Relaxed surfaces of CuV2O6 (P-1)

Miller indices refer to the conventional cell with roughly a = 4.9 Å, b = 3.5 Å, c = 6.5 Å, alpha = 92.2°, beta = 110.0°, gamma = 70.5°. A slab's termination, or an adsorbate's site, needn't be the most stable one. Unless it was free, the lattice is the bulk crystal's, which may come from another functional.

A (101) slab (3 Cu, 18 O and 6 V atoms, net moment 3 μB), relaxed in r2SCAN:
27
Lattice="3.593 0 0 1.7691 8.9192 0 0 0 25.6357" pbc="T T F"
O 3.789 2.82 7.595
V 3.788 2.462 9.126
O 3.734 7.435 9.102
O 1.994 1.919 9.44
O 0.211 0.449 9.575
Cu 3.712 5.729 9.763
V 2.034 0.012 9.883
O 3.742 3.925 10.017
O 1.865 5.953 10.764
O 3.864 8.639 11.522
O 3.587 1.832 12.397
V 1.801 5.656 12.424
O 3.586 5.175 12.654
Cu 0 0 12.818
O 1.776 3.745 12.982
V 3.561 3.263 13.212
O 1.775 7.087 13.238
O 1.498 0.28 14.113
O 3.497 2.966 14.872
O 1.621 4.994 15.618
V 3.329 8.908 15.753
Cu 1.65 3.19 15.873
O 5.151 8.47 16.061
O 3.369 7 16.196
O 1.628 1.484 16.534
V 1.574 6.457 16.51
O 1.573 6.1 18.041
